Relaxed structures from a DFT study of CH3N(C)CH2CO adsorbed on Ni(111)

They can include metastable forms and reference structures, such as a clean host or a free molecule. Learned potentials proposed many of the starting structures, and made any amorphous part.

A slab (C4H5NNi64O, net moment 37.7 μB), relaxed in rev-vdW-DF2 with the first 32 atoms held:
75
Lattice="9.8909 0 0 -4.9455 8.5658 0 0 0 22.5" pbc="T T F"
Ni 0 0 6
Ni 2.473 0 6
Ni 4.946 0 6
Ni 7.418 0 6
Ni -1.236 2.141 6
Ni 1.236 2.141 6
Ni 3.709 2.141 6
Ni 6.182 2.141 6
Ni -2.473 4.283 6
Ni 0 4.283 6
Ni 2.473 4.283 6
Ni 4.946 4.283 6
Ni -3.709 6.424 6
Ni -1.236 6.424 6
Ni 1.236 6.424 6
Ni 3.709 6.424 6
Ni 0 1.428 8.019
Ni 2.473 1.428 8.019
Ni 4.946 1.428 8.019
Ni 7.418 1.428 8.019
Ni -1.236 3.569 8.019
Ni 1.236 3.569 8.019
Ni 3.709 3.569 8.019
Ni 6.182 3.569 8.019
Ni -2.473 5.71 8.019
Ni 0 5.71 8.019
Ni 2.473 5.71 8.019
Ni 4.946 5.71 8.019
Ni -3.709 7.852 8.019
Ni -1.236 7.852 8.019
Ni 1.236 7.852 8.019
Ni 3.709 7.852 8.019
Ni 1.248 0.709 10.044
Ni 3.701 0.694 10.049
Ni 6.187 0.707 10.021
Ni 8.668 0.715 10.026
Ni 2.474 2.849 10.03
Ni 4.946 2.849 10.031
Ni 7.426 2.848 10.017
Ni -1.225 4.989 10.028
Ni 3.712 4.996 10.028
Ni 6.188 5.004 10.029
Ni -2.465 7.138 10.013
Ni 0.014 7.131 10.032
Ni 4.951 7.144 10.02
Ni 0.011 2.867 10.056
Ni 1.23 4.995 10.058
Ni 2.469 7.128 10.054
Ni 4.981 0.035 12.006
Ni 7.443 0.021 12.02
Ni 9.881 0.015 12.025
Ni -1.226 2.141 12.035
Ni 1.242 2.145 12.04
Ni 3.712 2.13 12.034
Ni 6.186 2.137 12.026
Ni 7.392 4.225 11.992
Ni 2.501 4.252 12.019
Ni 4.948 4.268 12.027
Ni 3.748 6.42 12.021
Ni -1.192 6.391 12.06
Ni 1.329 6.439 12.114
Ni 6.167 6.411 12.064
Ni -0.043 4.286 12.188
Ni -2.469 8.552 12.161
C -2.434 7.052 13.272
C -0.339 5.604 13.648
O 0.801 6.109 13.965
N -2.302 6.681 14.56
H -1.935 4.608 14.768
C -1.372 5.563 14.79
H -3.903 7.827 15.241
H 5.873 6.086 15.645
C -3.332 6.947 15.557
H -0.871 5.683 15.765
H -2.863 7.14 16.532

A slab (C4H5NNi64O, net moment 37.2 μB), relaxed in rev-vdW-DF2 with the first 32 atoms held:
75
Lattice="9.8909 0 0 -4.9455 8.5658 0 0 0 22.5" pbc="T T F"
Ni 0 0 6
Ni 2.473 0 6
Ni 4.946 0 6
Ni 7.418 0 6
Ni -1.236 2.141 6
Ni 1.236 2.141 6
Ni 3.709 2.141 6
Ni 6.182 2.141 6
Ni -2.473 4.283 6
Ni 0 4.283 6
Ni 2.473 4.283 6
Ni 4.946 4.283 6
Ni -3.709 6.424 6
Ni -1.236 6.424 6
Ni 1.236 6.424 6
Ni 3.709 6.424 6
Ni 0 1.428 8.019
Ni 2.473 1.428 8.019
Ni 4.946 1.428 8.019
Ni 7.418 1.428 8.019
Ni -1.236 3.569 8.019
Ni 1.236 3.569 8.019
Ni 3.709 3.569 8.019
Ni 6.182 3.569 8.019
Ni -2.473 5.71 8.019
Ni 0 5.71 8.019
Ni 2.473 5.71 8.019
Ni 4.946 5.71 8.019
Ni -3.709 7.852 8.019
Ni -1.236 7.852 8.019
Ni 1.236 7.852 8.019
Ni 3.709 7.852 8.019
Ni 3.707 0.715 10.027
Ni 6.188 0.711 10.028
Ni 8.664 0.706 10.014
Ni 0.007 2.858 10.038
Ni 4.944 2.855 10.023
Ni 7.42 2.856 10.013
Ni -1.216 4.987 10.047
Ni 1.243 4.983 10.045
Ni 3.708 4.986 10.046
Ni 6.194 4.997 10.023
Ni -2.465 7.138 10.029
Ni 0.005 7.131 10.028
Ni 2.483 7.128 10.023
Ni 4.96 7.142 10.03
Ni 1.242 0.725 10.052
Ni 2.463 2.855 10.066
Ni 3.737 2.12 12.014
Ni 6.183 2.136 12.019
Ni 8.612 2.116 12.025
Ni -2.454 4.273 12.025
Ni 4.994 4.276 12.018
Ni -3.683 6.413 12.023
Ni -1.225 6.414 12.031
Ni 1.235 6.447 12.012
Ni 3.74 6.433 12.012
Ni 2.45 8.542 12.019
Ni -2.444 8.558 12.029
Ni 0.002 8.561 12.028
Ni 2.556 4.327 12.098
Ni 4.945 8.506 12.106
Ni 1.21 2.183 12.227
Ni 0.013 4.277 12.157
C -0.08 1.31 13.275
C 0.987 3.561 13.698
O 2.06 4.208 13.979
N -0.289 1.681 14.545
C 0.245 2.984 14.914
H 8.452 0.011 15.021
H -0.578 3.66 15.217
C 8.678 0.998 15.44
H 7.742 1.575 15.536
H 0.957 2.891 15.753
H 9.137 0.883 16.434

A slab (C4H5NNi64O, net moment 37.7 μB), relaxed in rev-vdW-DF2 with the first 32 atoms held:
75
Lattice="9.8909 0 0 -4.9455 8.5658 0 0 0 22.5" pbc="T T F"
Ni 0 0 6
Ni 2.473 0 6
Ni 4.946 0 6
Ni 7.418 0 6
Ni -1.236 2.141 6
Ni 1.236 2.141 6
Ni 3.709 2.141 6
Ni 6.182 2.141 6
Ni -2.473 4.283 6
Ni 0 4.283 6
Ni 2.473 4.283 6
Ni 4.946 4.283 6
Ni -3.709 6.424 6
Ni -1.236 6.424 6
Ni 1.236 6.424 6
Ni 3.709 6.424 6
Ni 0 1.428 8.019
Ni 2.473 1.428 8.019
Ni 4.946 1.428 8.019
Ni 7.418 1.428 8.019
Ni -1.236 3.569 8.019
Ni 1.236 3.569 8.019
Ni 3.709 3.569 8.019
Ni 6.182 3.569 8.019
Ni -2.473 5.71 8.019
Ni 0 5.71 8.019
Ni 2.473 5.71 8.019
Ni 4.946 5.71 8.019
Ni -3.709 7.852 8.019
Ni -1.236 7.852 8.019
Ni 1.236 7.852 8.019
Ni 3.709 7.852 8.019
Ni 1.237 0.706 10.033
Ni 3.727 0.706 10.045
Ni -0.001 2.846 10.024
Ni 2.48 2.849 10.023
Ni 7.413 2.847 10.048
Ni 4.956 2.852 10.037
Ni -1.224 5 10.025
Ni 1.245 4.992 10.013
Ni 3.712 4.998 10.025
Ni 6.189 4.998 10.025
Ni -2.465 7.14 10.029
Ni 2.477 7.14 10.014
Ni 4.943 7.135 10.039
Ni 0.012 7.151 10.033
Ni 6.186 0.712 10.054
Ni 8.635 0.697 10.065
Ni 0.025 0.008 12.033
Ni -1.206 2.15 12.021
Ni 1.24 2.137 12.029
Ni 3.689 2.147 12.012
Ni 2.485 4.25 12.014
Ni -2.443 4.317 12.02
Ni 0.007 4.271 12.019
Ni 4.956 4.309 12.012
Ni -3.679 6.433 12.028
Ni -1.221 6.436 12.027
Ni 1.225 6.37 12.018
Ni -2.458 8.565 12.033
Ni 6.187 2.229 12.093
Ni 3.765 6.393 12.096
Ni 4.957 0.016 12.156
Ni 2.432 8.562 12.225
C 2.532 6.999 13.263
C 6.084 0.491 13.695
O 6.048 1.744 13.975
N 2.099 6.996 14.532
C 1.267 8.129 14.911
H 2.921 5.138 14.99
H 0.269 7.776 15.234
C 2.199 5.845 15.418
H 1.218 5.349 15.512
H 6.675 0.128 15.74
H 2.542 6.168 16.412

A slab (C4H5NNi64O, net moment 37.4 μB), relaxed in rev-vdW-DF2 with the first 32 atoms held:
75
Lattice="9.8909 0 0 -4.9455 8.5658 0 0 0 22.5" pbc="T T F"
Ni 0 0 6
Ni 2.473 0 6
Ni 4.946 0 6
Ni 7.418 0 6
Ni -1.236 2.141 6
Ni 1.236 2.141 6
Ni 3.709 2.141 6
Ni 6.182 2.141 6
Ni -2.473 4.283 6
Ni 0 4.283 6
Ni 2.473 4.283 6
Ni 4.946 4.283 6
Ni -3.709 6.424 6
Ni -1.236 6.424 6
Ni 1.236 6.424 6
Ni 3.709 6.424 6
Ni 0 1.428 8.019
Ni 2.473 1.428 8.019
Ni 4.946 1.428 8.019
Ni 7.418 1.428 8.019
Ni -1.236 3.569 8.019
Ni 1.236 3.569 8.019
Ni 3.709 3.569 8.019
Ni 6.182 3.569 8.019
Ni -2.473 5.71 8.019
Ni 0 5.71 8.019
Ni 2.473 5.71 8.019
Ni 4.946 5.71 8.019
Ni -3.709 7.852 8.019
Ni -1.236 7.852 8.019
Ni 1.236 7.852 8.019
Ni 3.709 7.852 8.019
Ni 1.225 0.713 10.014
Ni 3.731 0.715 10.014
Ni 8.66 0.699 10.046
Ni 7.421 2.843 10.032
Ni 0 2.851 10.026
Ni 2.482 2.851 10.027
Ni 4.955 2.857 10.026
Ni -1.231 4.995 10.025
Ni 1.244 4.995 10.03
Ni 6.194 5 10.031
Ni -2.461 7.133 9.997
Ni 0.013 7.141 10.04
Ni 4.954 7.14 10.035
Ni 6.176 0.695 10.06
Ni 3.721 5.016 10.067
Ni 2.495 7.128 10.06
Ni 2.482 0.043 11.971
Ni 7.401 0.006 12.033
Ni -1.221 2.127 12.031
Ni 6.188 2.126 12.036
Ni 1.243 2.157 12.017
Ni 3.725 2.172 12.022
Ni -2.45 4.262 12.02
Ni 0.011 4.269 12.028
Ni 2.48 4.271 12.031
Ni 4.979 4.259 12.021
Ni 1.265 6.399 12.031
Ni 0.069 0.002 12.102
Ni -3.675 6.41 12.055
Ni -1.2 6.39 12.065
Ni 3.715 6.416 12.173
Ni -0.015 8.541 12.22
C -1.427 7.851 13.262
C 5.631 7.267 13.618
O 4.437 6.946 13.977
N -1.89 7.633 14.499
C -3.331 7.678 14.781
H 1.323 0.138 15.079
H 0.029 7.283 15.232
H -3.537 7.003 15.629
C -1.002 7.269 15.601
H -1.247 6.259 15.966
H -1.104 7.989 16.429

A slab (C4H5NNi64O, net moment 37.1 μB), relaxed in rev-vdW-DF2 with the first 32 atoms held:
75
Lattice="9.8909 0 0 -4.9455 8.5658 0 0 0 22.5" pbc="T T F"
Ni 0 0 6
Ni 2.473 0 6
Ni 4.946 0 6
Ni 7.418 0 6
Ni -1.236 2.141 6
Ni 1.236 2.141 6
Ni 3.709 2.141 6
Ni 6.182 2.141 6
Ni -2.473 4.283 6
Ni 0 4.283 6
Ni 2.473 4.283 6
Ni 4.946 4.283 6
Ni -3.709 6.424 6
Ni -1.236 6.424 6
Ni 1.236 6.424 6
Ni 3.709 6.424 6
Ni 0 1.428 8.019
Ni 2.473 1.428 8.019
Ni 4.946 1.428 8.019
Ni 7.418 1.428 8.019
Ni -1.236 3.569 8.019
Ni 1.236 3.569 8.019
Ni 3.709 3.569 8.019
Ni 6.182 3.569 8.019
Ni -2.473 5.71 8.019
Ni 0 5.71 8.019
Ni 2.473 5.71 8.019
Ni 4.946 5.71 8.019
Ni -3.709 7.852 8.019
Ni -1.236 7.852 8.019
Ni 1.236 7.852 8.019
Ni 3.709 7.852 8.019
Ni 3.711 0.708 10.033
Ni 6.186 0.708 10.029
Ni 8.664 0.707 10.025
Ni 0.002 2.845 10.001
Ni 4.948 2.852 10.029
Ni 7.423 2.853 10.032
Ni -1.246 5.004 10.002
Ni 1.257 5.001 10.001
Ni 3.719 4.995 10.025
Ni 6.188 5.001 10.037
Ni -0.005 7.126 10.043
Ni 2.487 7.139 10.025
Ni 1.238 0.722 10.054
Ni 2.458 2.844 10.062
Ni -2.468 7.133 10.066
Ni 4.979 7.127 10.078
Ni 2.475 0.039 12.03
Ni 3.704 2.138 12.041
Ni 6.171 2.13 12.02
Ni 0.038 4.328 11.956
Ni 2.503 4.301 12.02
Ni 4.938 4.264 12.013
Ni 1.26 6.442 12.021
Ni 3.702 6.425 12.032
Ni -0.007 8.555 12.032
Ni 2.468 8.563 12.029
Ni 4.942 8.554 12.032
Ni 8.632 2.117 12.066
Ni -2.455 4.271 12.056
Ni -1.201 6.381 12.132
Ni 1.204 2.167 12.216
Ni 6.167 6.438 12.181
C -0.109 3.052 13.247
C -2.02 5.226 13.62
O -2.946 6.05 13.983
N -0.48 3.377 14.494
C -1.234 4.604 14.787
H -0.537 5.38 15.163
H 0.45 1.683 15.273
C -0.058 2.581 15.643
H -1.954 4.38 15.593
H -0.935 2.291 16.242
H 0.637 3.157 16.276
